Relaxed structures from a DFT study of an O vacancy near the interface of orthorhombic Hf0.5Zr0.5O2(100) on amorphous Al2O3

They can include metastable forms and reference structures, such as a clean host or a free molecule. Learned potentials proposed many of the starting structures, and made any amorphous part.

A reaction's end (Al54H2Hf25O180Zr25), relaxed in r2SCAN under constraints:
286
Lattice="11.3069 0 0 0.0483 11.343 0 0 0 24.4208" pbc="T T T"
O 6.2 1.583 0.092
O 7.107 3.959 0.053
O 3.613 8.177 0.107
O 7.497 8.704 0.118
O 4.485 10.763 0.096
O 1.383 3.405 0.164
O 4.687 4.475 0.222
O 8.617 6.119 0.153
O 10.073 10.078 0.375
O 8.963 2.167 0.474
O 11.126 6.445 0.514
O 1.816 10.982 0.511
Zr 6.426 11.085 0.942
Zr 1.916 1.646 1.136
Zr 8.868 4.253 1.145
Zr 4.141 6.383 1.051
Zr 11.1 8.319 1.222
Hf 1.077 5.065 1.416
Hf 9.873 0.615 1.539
Hf 5.545 3.036 1.456
Hf 7.546 7.213 1.497
Hf 3.253 9.727 1.461
O 3.792 1.816 1.796
O 8.174 10.944 1.958
O 10.656 4.025 2.06
O 1.55 8.588 2.058
O 5.934 6.157 2.221
O 9.447 7.916 2.409
O 0.417 1.13 2.487
O 2.803 5.631 2.525
O 5.095 10.205 2.467
O 7.317 3.405 2.558
O 6.073 1.21 2.696
O 3.871 7.992 2.724
O 1.638 3.39 2.779
O 8.378 5.669 2.788
O 10.582 10.267 2.848
O 0.384 6.394 3.097
O 7.103 8.537 3.097
O 2.65 10.937 3.114
O 9.4 1.76 3.204
O 4.884 3.929 3.216
Zr 4.36 0.64 3.72
Zr 8.812 9.654 3.703
Zr 11.156 2.887 3.778
Zr 2.124 7.425 3.786
Zr 6.6 5.126 3.862
Hf 7.566 1.844 4.068
Hf 3.08 4.084 4.11
Hf 9.891 6.368 4.069
Hf 5.336 8.657 4.082
Hf 0.811 10.896 4.091
O 3.18 2.02 4.616
O 0.957 8.858 4.638
O 7.73 11.119 4.611
O 10.014 4.335 4.652
O 5.452 6.616 4.688
O 0.159 1.278 5.127
O 2.425 5.825 5.132
O 9.231 8.094 5.083
O 4.699 10.392 5.117
O 6.952 3.531 5.187
O 5.812 1.306 5.359
O 1.322 3.553 5.408
O 8.109 5.828 5.373
O 3.567 8.129 5.376
O 10.382 10.369 5.425
O 8.858 2.02 5.822
O 4.358 4.292 5.835
O 11.143 6.562 5.81
O 6.642 8.852 5.782
O 2.099 11.081 5.826
Zr 1.964 1.788 6.406
Zr 8.773 4.085 6.411
Zr 4.244 6.368 6.406
Zr 11.029 8.631 6.4
Zr 6.535 10.905 6.382
Hf 9.999 0.612 6.723
Hf 5.516 2.882 6.735
Hf 0.99 5.15 6.729
Hf 7.783 7.424 6.698
Hf 3.277 9.705 6.734
O 6.101 6.25 7.238
O 3.807 1.72 7.281
O 10.61 3.994 7.301
O 1.561 8.58 7.292
O 8.349 10.803 7.288
O 0.477 1.107 7.74
O 2.761 5.66 7.725
O 7.284 3.418 7.764
O 9.545 7.945 7.755
O 5.072 10.206 7.786
O 6.182 1.156 8.006
O 8.476 5.675 7.988
O 3.926 7.963 8
O 10.68 10.194 8.031
O 1.64 3.39 8.059
O 7.175 8.51 8.411
O 9.431 1.779 8.467
O 4.922 3.979 8.491
O 0.41 6.293 8.46
O 2.708 10.815 8.489
Zr 4.419 0.603 9.029
Zr 6.648 5.176 9.015
Zr 2.153 7.401 9.024
Zr 11.136 2.864 9.056
Zr 8.876 9.676 9.073
Hf 0.853 10.811 9.305
Hf 7.63 1.893 9.389
Hf 3.123 4.025 9.372
Hf 9.917 6.373 9.354
Hf 5.4 8.607 9.386
O 5.389 6.563 9.821
O 3.23 1.986 9.941
O 0.956 8.81 9.921
O 7.766 11.198 9.905
O 10.068 4.354 9.989
O 0.211 1.183 10.317
O 7.048 3.61 10.349
O 2.476 5.753 10.26
O 9.362 8.088 10.406
O 4.799 10.379 10.474
O 8.085 5.893 10.552
O 10.329 10.422 10.633
O 5.796 1.385 10.657
O 1.33 3.497 10.732
O 3.558 8.124 10.692
O 6.906 8.901 10.906
O 8.906 2.015 11.156
O 4.382 4.245 11.231
O 11.162 6.59 11.211
O 2.177 10.919 11.193
Zr 1.908 1.547 11.529
Zr 4.137 6.31 11.625
Zr 6.622 10.872 11.589
Zr 8.649 4.157 11.664
Zr 11.102 8.746 11.665
Hf 0.857 5.058 11.939
Hf 7.899 7.422 11.953
Hf 10.053 0.617 12.163
Hf 5.338 2.715 12.201
Hf 3.526 9.604 12.194
O 5.943 6.798 12.356
H 5.337 9.491 12.622
O 10.483 4.114 12.662
O 8.475 10.705 12.693
O 3.434 1.964 12.777
O 2.424 5.97 12.765
O 1.54 8.54 12.821
O 0.428 1.641 12.943
O 7.107 3.341 12.967
O 6.031 0.834 13.127
O 8.331 5.707 13.118
O 9.643 8.093 13.125
O 11.139 10.357 13.111
O 3.895 7.822 13.453
O 7.304 8.363 13.752
H 5.096 10.3 13.846
O 9.458 1.943 13.898
O 1.388 3.897 13.912
O 2.875 10.464 13.949
Al 10.988 2.968 13.958
Al 5.661 7.669 13.973
Al 2.138 7.201 14.069
Al 8.645 9.536 14.077
Al 2.887 2.876 14.208
O 4.413 3.766 14.168
Al 1.208 9.921 14.206
Al 7.923 2.64 14.35
O 0.307 6.377 14.463
Al 10.155 7.349 14.727
Al 6.221 0.23 14.802
Al 7.707 5.64 14.762
O 5.95 6.016 14.811
Al 4.21 9.979 15.134
Al 4.464 5.132 15.227
O 1.591 8.43 15.315
O 7.703 10.526 15.257
O 6.947 1.721 15.419
O 8.113 4.053 15.418
Al 0.963 4.972 15.408
O 2.776 5.847 15.361
O 10.012 9.046 15.385
O 5.265 8.481 15.531
O 2.267 2.107 15.563
O 10.815 3.851 15.601
O 0.752 10.969 15.649
O 8.887 6.592 15.717
O 4.955 0.072 15.988
Al 1.596 0.908 16.543
O 3.209 9.933 16.614
Al 10.978 9.957 16.586
Al 9.376 3.909 16.686
Al 8.151 10.283 16.948
O 4.421 4.867 16.976
Al 2.181 8.631 16.986
Al 7.268 1.933 17.119
Al 6.093 8.128 17.056
O 1.164 5.241 17.223
O 9.028 2.261 17.284
O 7.834 8.601 17.336
O 6.63 6.426 17.442
O 9.759 10.864 17.43
Al 2.916 5.667 17.496
Al 4.283 11.027 17.581
Al 8.54 6.86 17.66
O 7.244 0.269 17.753
O 0.39 1.358 17.781
O 6.424 3.189 17.849
O 3.088 7.385 17.795
O 0.682 9.172 17.822
O 2.734 0.666 17.896
Al 5.926 4.822 17.914
O 8.987 5.052 17.977
O 5.336 9.421 17.964
O 10.306 7.15 18.249
Al 10.027 1.134 18.275
Al 0.198 5.86 18.589
O 5.016 0.284 19.081
Al 1.581 1.102 19.198
O 3.093 5.355 19.317
Al 11.319 8.338 19.307
Al 6.86 0.118 19.464
O 1.195 7.009 19.484
Al 4.999 9.229 19.649
O 1.65 2.865 19.742
O 5.832 4.917 19.676
O 7.967 6.792 19.72
O 10.176 2.156 19.783
O 10.837 4.762 19.788
Al 3.043 7.251 19.773
O 8.802 0.206 19.937
O 4.983 7.481 19.881
O 3.212 9.215 19.862
Al 9.024 5.141 19.958
O 0.492 11.185 19.992
O 9.799 8.902 20.141
Al 3.035 3.887 20.249
O 4.425 2.832 20.349
O 8.088 3.716 20.32
Al 6.289 6.441 20.338
O 6.807 1.627 20.379
Al 0.065 3.228 20.421
O 6.437 10.023 20.375
O 2.701 0.567 20.548
Al 4.38 1.084 20.491
Al 6.25 3.367 20.496
Al 8.587 2 20.629
Al 10.222 10.59 20.662
Al 2.028 10.246 20.759
O 0.801 8.94 20.974
Al 8.886 7.69 21.146
O 9.3 5.989 21.576
O 3.019 7.176 21.804
O 2.507 4.297 21.943
O 4.973 0.299 21.987
O 0.208 2.764 22.124
O 6.394 6.245 22.078
O 7.732 8.694 22.052
Al 6.3 10.314 22.118
O 6.216 3.505 22.3
O 8.733 2.06 22.396
O 0.455 6.344 22.44
Al 0.263 8.102 22.409
O 2.76 10.098 22.428
O 10.262 10.574 22.411
O 5.279 8.897 22.546
Al 2.118 5.901 22.647
Al 3.575 8.555 22.802
Al 1.783 2.982 22.918
O 9.862 7.986 22.908
Al 3.615 0.132 23.132
Al 6.57 7.779 23.108
Al 10.048 5.997 23.293
O 2.728 1.608 23.398
Al 7.295 2.482 23.404
Al 10.178 2.463 23.414
Al 6.042 4.971 23.407
Al 8.836 9.58 23.407
O 7.431 10.88 23.377
O 10.026 4.22 23.771
O 0.81 8.936 23.824
Al 0.24 10.677 23.813
O 11.141 1.095 24.226
O 5.916 6.682 24.334
O 2.412 5.836 24.375

A reaction's end (Al54H2Hf25O180Zr25), relaxed in r2SCAN:
286
Lattice="11.3069 0 0 0.0483 11.343 0 0 0 24.4208" pbc="T T T"
O 6.202 1.589 0.085
O 7.106 3.966 0.052
O 8.617 6.127 0.148
O 3.614 8.181 0.1
O 7.501 8.709 0.113
O 4.486 10.767 0.09
O 1.385 3.412 0.16
O 4.686 4.481 0.211
O 10.073 10.085 0.368
O 8.958 2.176 0.466
O 11.125 6.452 0.506
O 1.817 10.991 0.5
Zr 6.422 11.091 0.936
Zr 4.139 6.388 1.042
Zr 1.911 1.652 1.131
Zr 8.864 4.263 1.139
Zr 11.095 8.326 1.214
Hf 5.541 3.041 1.446
Hf 1.073 5.071 1.408
Hf 9.868 0.622 1.531
Hf 7.541 7.22 1.491
Hf 3.249 9.731 1.452
O 3.788 1.822 1.786
O 1.544 8.596 2.05
O 8.17 10.949 1.952
O 10.651 4.032 2.052
O 5.926 6.168 2.216
O 9.441 7.923 2.404
O 0.409 1.138 2.479
O 2.796 5.639 2.517
O 5.09 10.209 2.457
O 7.31 3.412 2.553
O 6.066 1.214 2.685
O 3.864 7.999 2.715
O 1.63 3.397 2.771
O 8.368 5.676 2.781
O 10.575 10.273 2.837
O 0.374 6.4 3.09
O 7.096 8.543 3.092
O 2.64 10.946 3.098
O 9.39 1.766 3.195
O 4.875 3.936 3.205
Zr 4.349 0.648 3.707
Zr 8.806 9.663 3.695
Zr 11.144 2.897 3.769
Zr 2.114 7.431 3.776
Zr 6.588 5.134 3.854
Hf 7.555 1.851 4.057
Hf 3.071 4.09 4.101
Hf 9.881 6.375 4.061
Hf 5.328 8.661 4.071
Hf 0.801 10.904 4.078
O 3.165 2.027 4.602
O 9.996 4.343 4.641
O 0.943 8.865 4.628
O 7.718 11.124 4.601
O 5.439 6.62 4.683
O 0.142 1.284 5.113
O 2.409 5.829 5.122
O 9.217 8.101 5.079
O 4.685 10.396 5.093
O 6.937 3.539 5.178
O 5.798 1.313 5.347
O 1.306 3.559 5.395
O 8.092 5.841 5.369
O 3.552 8.132 5.361
O 10.363 10.377 5.41
O 8.841 2.03 5.81
O 4.348 4.3 5.825
O 11.125 6.567 5.802
O 6.628 8.855 5.782
O 2.083 11.089 5.808
Zr 1.947 1.794 6.393
Zr 8.749 4.094 6.402
Zr 4.231 6.373 6.397
Zr 11.009 8.637 6.386
Zr 6.513 10.912 6.367
Hf 9.978 0.623 6.703
Hf 5.503 2.887 6.726
Hf 0.968 5.15 6.717
Hf 7.77 7.432 6.699
Hf 3.254 9.706 6.714
O 6.087 6.27 7.242
O 3.79 1.731 7.257
O 10.585 3.989 7.282
O 1.536 8.577 7.28
O 8.328 10.818 7.281
O 0.45 1.118 7.721
O 2.738 5.661 7.711
O 5.044 10.21 7.738
O 7.27 3.418 7.759
O 9.532 7.955 7.757
O 6.162 1.159 8.002
O 1.613 3.397 8.044
O 8.459 5.683 7.984
O 3.902 7.959 7.98
O 10.661 10.204 8.013
O 7.176 8.528 8.435
O 9.4 1.768 8.465
O 4.906 3.986 8.476
O 0.376 6.289 8.453
O 2.671 10.825 8.461
Zr 4.392 0.604 9.003
Zr 11.102 2.878 9.04
Zr 6.638 5.165 9.013
Zr 2.121 7.389 8.999
Zr 8.867 9.715 9.06
Hf 0.822 10.841 9.281
Hf 7.608 1.866 9.404
Hf 3.105 4.026 9.353
Hf 9.883 6.398 9.357
Hf 5.388 8.596 9.355
O 5.39 6.549 9.822
O 3.189 1.986 9.903
O 0.95 8.827 9.927
O 7.702 11.167 9.928
O 10.048 4.369 9.979
O 2.44 5.742 10.247
O 0.181 1.209 10.293
O 7.028 3.595 10.352
O 9.297 8.122 10.416
O 4.724 10.351 10.365
O 8.069 5.894 10.553
O 3.539 8.059 10.625
O 10.307 10.442 10.624
O 5.74 1.367 10.675
O 1.299 3.511 10.716
O 6.745 8.879 11.008
O 8.888 2.005 11.159
O 4.353 4.225 11.217
O 11.127 6.618 11.199
O 2.092 10.96 11.154
Zr 1.87 1.612 11.504
Zr 4.146 6.281 11.618
Zr 6.522 10.88 11.645
Zr 8.637 4.162 11.663
Zr 11.057 8.768 11.66
Hf 0.837 5.085 11.916
Hf 7.86 7.422 11.966
Hf 3.326 9.571 11.978
Hf 10.023 0.615 12.184
Hf 5.335 2.719 12.224
O 5.953 6.709 12.383
H 5.073 9.874 12.54
O 10.477 4.119 12.648
O 2.408 5.964 12.743
O 8.448 10.691 12.702
O 3.407 1.962 12.752
O 1.545 8.544 12.783
O 0.413 1.646 12.936
O 7.109 3.372 12.976
O 8.358 5.715 13.12
O 9.627 8.107 13.133
O 11.187 10.364 13.104
O 6.039 0.902 13.169
O 3.927 7.772 13.38
O 7.281 8.327 13.789
O 9.454 1.949 13.892
Al 10.985 2.979 13.948
O 1.387 3.897 13.893
O 3.045 10.374 13.893
Al 2.191 7.196 14.048
Al 5.645 7.598 14.007
O 4.417 3.749 14.147
Al 8.629 9.518 14.095
Al 2.88 2.874 14.186
Al 1.305 9.93 14.19
H 5.632 10.181 14.168
Al 7.92 2.647 14.351
O 0.327 6.389 14.459
Al 10.172 7.351 14.726
Al 6.288 0.218 14.834
Al 7.733 5.635 14.762
O 5.971 5.967 14.836
Al 4.479 5.095 15.234
Al 4.289 9.983 15.187
O 2.799 5.829 15.346
O 1.668 8.436 15.285
O 7.806 10.552 15.302
O 6.981 1.726 15.445
O 8.138 4.052 15.423
Al 0.98 4.977 15.395
O 10.051 9.036 15.389
O 2.286 2.117 15.557
O 10.831 3.855 15.594
O 5.204 8.39 15.571
O 0.819 10.969 15.628
O 8.906 6.592 15.719
O 4.983 0.11 16.012
Al 1.631 0.92 16.546
O 3.232 9.964 16.627
Al 11.022 9.963 16.563
Al 9.399 3.907 16.687
O 4.431 4.841 16.982
Al 2.225 8.635 16.97
Al 8.202 10.273 16.985
Al 7.302 1.929 17.14
Al 6.099 8.112 17.076
O 1.182 5.247 17.215
O 9.061 2.261 17.296
O 7.846 8.591 17.344
Al 2.934 5.663 17.496
O 6.646 6.416 17.453
O 9.815 10.853 17.45
Al 4.307 11.059 17.594
Al 8.56 6.857 17.655
O 7.284 0.264 17.772
O 0.418 1.364 17.774
O 3.117 7.382 17.787
O 0.719 9.165 17.798
O 2.764 0.701 17.905
O 6.451 3.182 17.872
Al 5.942 4.813 17.918
O 9.013 5.053 17.977
O 5.361 9.434 17.962
O 10.324 7.155 18.242
Al 10.061 1.132 18.281
Al 0.216 5.865 18.582
O 5.04 0.29 19.094
Al 1.6 1.115 19.2
O 3.11 5.36 19.316
Al 11.339 8.345 19.29
Al 6.884 0.121 19.477
O 1.215 7.016 19.474
Al 5.017 9.238 19.645
O 1.667 2.874 19.745
O 5.845 4.919 19.679
O 7.985 6.793 19.718
O 10.201 2.158 19.786
O 10.857 4.771 19.787
Al 3.061 7.256 19.766
O 8.823 0.209 19.946
O 5.003 7.489 19.871
O 3.23 9.221 19.857
Al 9.043 5.145 19.956
O 0.51 11.189 19.98
O 9.817 8.904 20.133
Al 3.054 3.894 20.25
O 8.109 3.719 20.317
Al 6.305 6.444 20.332
O 6.828 1.63 20.389
O 4.442 2.837 20.35
Al 0.082 3.239 20.422
O 6.453 10.026 20.38
Al 4.394 1.092 20.497
Al 6.271 3.369 20.493
O 2.715 0.573 20.551
Al 8.609 2.004 20.63
Al 10.243 10.589 20.657
Al 2.043 10.25 20.752
O 0.814 8.947 20.965
Al 8.901 7.694 21.14
O 9.313 5.994 21.574
O 3.034 7.181 21.797
O 2.521 4.306 21.941
O 4.982 0.304 21.991
O 7.745 8.694 22.048
O 0.219 2.777 22.125
O 6.404 6.25 22.072
Al 6.307 10.321 22.12
O 6.233 3.51 22.296
O 8.748 2.066 22.395
O 0.465 6.354 22.433
Al 0.272 8.112 22.402
O 2.769 10.1 22.422
O 10.278 10.576 22.405
O 5.29 8.902 22.543
Al 2.126 5.91 22.639
Al 3.587 8.56 22.795
Al 1.795 2.993 22.916
O 9.872 7.992 22.906
Al 3.617 0.139 23.128
Al 6.58 7.781 23.102
Al 10.056 6.007 23.29
O 2.733 1.615 23.393
Al 7.309 2.486 23.405
Al 10.188 2.475 23.411
Al 6.046 4.976 23.399
Al 8.841 9.584 23.401
O 7.439 10.885 23.374
O 10.03 4.229 23.77
O 0.815 8.943 23.821
Al 0.244 10.684 23.808
O 11.142 1.103 24.224
O 5.917 6.687 24.327
O 2.412 5.842 24.368

A reaction's end (Al54H2Hf25O180Zr25), relaxed in r2SCAN under constraints:
286
Lattice="11.3069 0 0 0.0483 11.343 0 0 0 24.4208" pbc="T T T"
O 6.203 1.588 0.089
O 7.111 3.962 0.056
O 3.619 8.179 0.104
O 7.514 8.7 0.114
O 4.486 10.768 0.085
O 1.397 3.405 0.169
O 4.693 4.478 0.215
O 8.624 6.122 0.159
O 10.076 10.084 0.371
O 8.958 2.172 0.469
O 11.131 6.452 0.513
O 1.812 10.985 0.512
Zr 6.422 11.09 0.94
Zr 4.143 6.385 1.048
Zr 1.912 1.642 1.139
Zr 8.865 4.258 1.149
Zr 11.097 8.326 1.223
Hf 1.077 5.067 1.416
Hf 9.867 0.621 1.538
Hf 5.542 3.039 1.454
Hf 7.546 7.217 1.502
Hf 3.252 9.729 1.454
O 3.79 1.82 1.792
O 8.169 10.945 1.956
O 10.653 4.027 2.058
O 1.547 8.591 2.057
O 5.928 6.17 2.228
O 9.444 7.921 2.415
O 0.408 1.138 2.488
O 2.797 5.638 2.525
O 5.091 10.207 2.454
O 7.309 3.411 2.562
O 6.066 1.212 2.695
O 3.865 7.998 2.725
O 1.63 3.397 2.783
O 8.368 5.673 2.795
O 10.577 10.27 2.842
O 0.373 6.394 3.102
O 7.098 8.54 3.106
O 2.64 10.946 3.102
O 9.387 1.762 3.204
O 4.875 3.936 3.213
Zr 4.348 0.645 3.714
Zr 8.809 9.662 3.707
Zr 11.143 2.896 3.78
Zr 2.114 7.427 3.786
Zr 6.588 5.131 3.867
Hf 7.553 1.848 4.071
Hf 3.07 4.087 4.113
Hf 9.88 6.373 4.077
Hf 5.329 8.652 4.081
Hf 0.801 10.902 4.085
O 3.165 2.023 4.611
O 0.94 8.862 4.637
O 7.714 11.118 4.613
O 9.99 4.339 4.652
O 5.437 6.612 4.699
O 0.138 1.28 5.12
O 2.407 5.824 5.134
O 9.213 8.099 5.095
O 4.686 10.388 5.091
O 6.934 3.537 5.192
O 5.795 1.31 5.36
O 1.304 3.554 5.408
O 8.088 5.843 5.392
O 3.55 8.124 5.37
O 10.356 10.375 5.416
O 8.834 2.026 5.824
O 4.346 4.293 5.841
O 11.119 6.562 5.817
O 6.623 8.845 5.812
O 2.083 11.086 5.813
Zr 1.942 1.791 6.404
Zr 8.743 4.09 6.42
Zr 4.222 6.365 6.411
Zr 11.002 8.633 6.397
Zr 6.505 10.908 6.38
Hf 9.975 0.62 6.713
Hf 5.497 2.878 6.746
Hf 0.958 5.143 6.737
Hf 7.765 7.426 6.731
Hf 3.247 9.698 6.717
O 3.785 1.72 7.27
O 10.576 3.971 7.294
O 6.078 6.276 7.273
O 1.531 8.571 7.286
O 8.316 10.817 7.305
O 0.444 1.114 7.724
O 2.729 5.655 7.727
O 5.033 10.202 7.73
O 7.264 3.411 7.78
O 9.527 7.958 7.782
O 6.154 1.149 8.025
O 8.451 5.679 8.006
O 3.892 7.949 7.987
O 10.657 10.207 8.011
O 1.602 3.391 8.062
O 9.389 1.743 8.492
O 4.894 3.975 8.494
O 0.362 6.278 8.465
O 7.182 8.525 8.507
O 2.668 10.809 8.469
Zr 4.382 0.586 9.018
Zr 6.63 5.145 9.032
Zr 2.11 7.389 9.019
Zr 11.098 2.861 9.063
Zr 8.869 9.736 9.079
Hf 0.821 10.818 9.287
Hf 7.599 1.838 9.439
Hf 3.089 4.011 9.375
Hf 9.875 6.402 9.379
Hf 5.367 8.569 9.358
O 5.377 6.533 9.845
O 3.166 1.961 9.908
O 0.89 8.797 9.905
O 10.041 4.362 9.985
O 7.665 11.142 9.992
O 0.201 1.189 10.29
O 2.417 5.735 10.262
O 4.748 10.298 10.338
O 7.004 3.573 10.384
O 9.242 8.129 10.45
O 8.055 5.878 10.57
O 3.517 8.088 10.64
O 10.299 10.44 10.628
O 5.7 1.375 10.703
O 1.303 3.487 10.748
O 8.884 2.003 11.175
O 4.338 4.238 11.22
O 11.108 6.602 11.21
O 6.559 8.847 11.19
O 2.085 10.885 11.17
Zr 1.875 1.552 11.525
Zr 4.128 6.31 11.612
Zr 8.645 4.16 11.678
Zr 11.055 8.755 11.668
Zr 6.417 10.908 11.706
Hf 0.844 5.074 11.929
Hf 7.834 7.405 11.982
Hf 3.446 9.653 12.056
Hf 9.98 0.585 12.21
Hf 5.343 2.773 12.216
O 5.945 6.579 12.434
H 4.532 11.097 12.475
O 3.416 2.002 12.736
O 10.483 4.101 12.654
O 8.428 10.648 12.72
O 2.42 5.963 12.759
O 1.513 8.53 12.81
O 0.401 1.62 12.943
O 7.105 3.446 13.002
O 8.399 5.718 13.138
O 9.629 8.087 13.138
O 11.137 10.35 13.112
O 6.24 1.004 13.231
O 3.954 7.823 13.379
H 5.263 10.196 13.499
O 7.302 8.225 13.841
O 9.433 1.941 13.901
O 1.391 3.887 13.896
O 2.918 10.415 13.905
Al 10.983 2.958 13.95
Al 2.164 7.197 14.044
Al 5.671 7.462 14.034
Al 8.627 9.466 14.086
Al 2.881 2.868 14.181
O 4.43 3.723 14.169
Al 1.234 9.893 14.186
Al 7.899 2.652 14.35
O 0.329 6.361 14.455
Al 10.174 7.325 14.726
Al 6.405 0.292 14.838
Al 7.764 5.615 14.775
O 5.987 5.904 14.905
Al 4.256 9.944 15.009
Al 4.477 5.048 15.269
O 1.633 8.408 15.3
O 7.774 10.506 15.283
O 8.168 4.041 15.438
Al 0.989 4.96 15.4
O 2.814 5.816 15.355
O 10.043 9.014 15.397
O 7.01 1.766 15.526
O 2.298 2.089 15.544
O 5.267 8.43 15.503
O 10.85 3.832 15.602
O 0.789 10.946 15.628
O 8.927 6.57 15.744
O 5.074 11.331 15.833
Al 1.632 0.885 16.518
O 3.268 9.927 16.531
Al 11.023 9.93 16.575
Al 9.427 3.903 16.7
O 4.428 4.814 17.014
Al 6.117 8.117 17.035
Al 2.244 8.633 16.961
Al 8.215 10.264 16.974
Al 7.348 1.957 17.208
O 1.186 5.239 17.22
O 9.098 2.265 17.341
O 7.858 8.588 17.34
O 9.821 10.845 17.444
Al 2.935 5.658 17.508
O 6.644 6.425 17.465
Al 4.345 11.007 17.499
Al 8.57 6.852 17.671
O 7.296 0.258 17.753
O 0.445 1.349 17.77
O 3.13 7.378 17.784
O 0.742 9.162 17.808
O 2.789 0.64 17.853
O 6.469 3.194 17.927
Al 5.944 4.825 17.942
O 5.362 9.42 17.932
O 9.028 5.049 17.991
Al 10.094 1.112 18.302
O 10.338 7.154 18.251
Al 0.223 5.858 18.591
O 5.06 0.29 19.022
Al 1.639 1.094 19.17
O 3.117 5.356 19.326
Al 0.049 8.339 19.297
Al 6.897 0.106 19.46
O 1.227 7.008 19.48
Al 5.017 9.23 19.619
O 1.692 2.854 19.739
O 5.852 4.926 19.701
O 7.998 6.791 19.722
O 10.226 2.137 19.806
O 10.875 4.755 19.795
Al 3.071 7.248 19.773
O 3.235 9.209 19.845
O 8.839 0.197 19.935
O 5.012 7.488 19.875
Al 9.059 5.134 19.966
O 0.527 11.182 19.972
O 9.831 8.899 20.137
O 4.46 2.824 20.336
O 8.126 3.705 20.32
Al 3.071 3.882 20.253
Al 6.319 6.452 20.344
O 6.841 1.615 20.373
Al 0.109 3.222 20.425
O 6.448 10.018 20.359
O 2.748 0.552 20.514
Al 4.426 1.074 20.451
Al 6.286 3.362 20.485
Al 8.624 1.991 20.634
Al 2.058 10.243 20.744
Al 10.263 10.582 20.66
O 0.825 8.943 20.971
Al 8.913 7.692 21.148
O 9.324 5.988 21.58
O 3.043 7.178 21.802
O 2.535 4.299 21.943
O 4.999 0.294 21.962
O 7.749 8.7 22.044
O 0.235 2.775 22.133
O 6.422 6.251 22.083
Al 6.323 10.305 22.108
O 6.246 3.504 22.293
O 8.756 2.057 22.399
O 0.474 6.351 22.44
Al 0.281 8.109 22.409
O 2.782 10.101 22.416
O 10.288 10.578 22.407
O 5.3 8.898 22.55
Al 2.135 5.905 22.643
Al 3.596 8.56 22.8
Al 1.809 2.989 22.925
O 9.877 7.991 22.904
Al 3.641 0.141 23.109
Al 6.59 7.78 23.113
Al 10.065 6.001 23.298
O 2.741 1.605 23.391
Al 7.317 2.481 23.412
Al 10.196 2.473 23.415
Al 6.055 4.971 23.402
Al 8.847 9.585 23.405
O 7.442 10.88 23.374
O 10.037 4.225 23.777
O 0.819 8.942 23.827
Al 0.249 10.683 23.816
O 11.145 1.103 24.232
O 5.922 6.685 24.336
O 2.417 5.837 24.374
